Relaxed structures from a DFT study of the reaction MoCl5* → MoCl4* + Cl* on Si-terminated tetragonal MoSi2(112) precovered with 7.3 H per nm²

They can include metastable forms and reference structures, such as a clean host or a free molecule. Learned potentials proposed many of the starting structures, and made any amorphous part.

A slab (H9Mo24Si60), relaxed in rev-vdW-DF2 with the first 48 atoms held:
93
Lattice="12.8556 0 0 -3.222 9.6417 0 0 0 25" pbc="T T F"
Si 3.178 3.18 6
Si 9.606 3.18 6
Si -0.039 6.394 6
Si 6.389 6.394 6
Si 3.172 9.608 6
Si 9.6 9.608 6
Si 5.609 2.397 6.673
Si 12.036 2.397 6.673
Si 2.392 5.611 6.673
Si 8.82 5.611 6.673
Si -0.825 8.825 6.673
Si 5.603 8.825 6.673
Mo 1.581 1.583 7.321
Mo 8.009 1.583 7.321
Mo 4.793 4.797 7.321
Mo 11.22 4.797 7.321
Mo 1.576 8.011 7.321
Mo 8.004 8.011 7.321
Si 3.982 0.769 7.968
Si 10.41 0.769 7.968
Si 0.765 3.983 7.968
Si 7.193 3.983 7.968
Si 3.977 7.197 7.968
Si 10.404 7.197 7.968
Si 3.196 3.199 8.641
Si 9.624 3.199 8.641
Si -0.02 6.413 8.641
Si 6.407 6.413 8.641
Si 3.191 9.627 8.641
Si 9.619 9.627 8.641
Mo 5.597 2.385 9.289
Mo 12.024 2.385 9.289
Mo 2.38 5.599 9.289
Mo 8.808 5.599 9.289
Mo -0.836 8.813 9.289
Mo 5.591 8.813 9.289
Si 1.57 1.571 9.937
Si 7.997 1.571 9.937
Si 4.781 4.785 9.937
Si 11.209 4.785 9.937
Si 1.564 7.999 9.937
Si 7.992 7.999 9.937
Si 4 0.787 10.609
Si 10.428 0.787 10.609
Si 0.784 4.001 10.609
Si 7.212 4.001 10.609
Si 3.995 7.215 10.609
Si 10.423 7.215 10.609
Mo 3.169 3.196 11.272
Mo 9.612 3.196 11.319
Mo -0.027 6.394 11.298
Mo 3.181 9.604 11.276
Mo 9.62 9.619 11.281
Mo 6.414 6.414 11.354
Si 5.586 2.389 11.921
Si 12.028 2.4 11.879
Si 2.396 5.603 11.875
Si 8.801 5.625 11.933
Si -0.815 8.825 11.868
Si 5.629 8.795 11.879
Si 7.974 1.577 12.577
Si -1.584 4.815 12.642
Si 8.059 8.054 12.605
Si 1.585 1.586 12.704
Si 4.736 4.761 12.675
Si 1.576 8.023 12.699
Mo 4 0.804 13.153
Mo 10.462 0.808 13.165
Mo 0.784 4.002 13.229
Mo 7.227 3.984 13.228
Mo -2.384 7.248 13.214
Mo 4 7.233 13.226
Si 9.582 9.569 13.844
Si 6.289 0.015 13.87
Si 9.681 3.1 13.884
Si 3.158 3.236 13.874
Si -0.023 6.428 13.855
Si 6.269 6.394 13.887
Si 5.366 9.331 14.314
Si -0.786 8.995 14.407
Si -0.502 2.204 14.525
Si 5.421 2.56 14.529
Si 9.332 5.372 14.489
Si 2.253 5.87 14.515
H 8.045 3.043 14.568
H 6.607 4.943 14.674
H 7.225 7.18 14.769
H 0.335 3.888 14.924
H 3.805 6.926 14.947
H 10.1 6.973 14.924
H 8.941 5.367 15.944
H -0.623 2.15 16.021
H 2.218 5.72 16.008
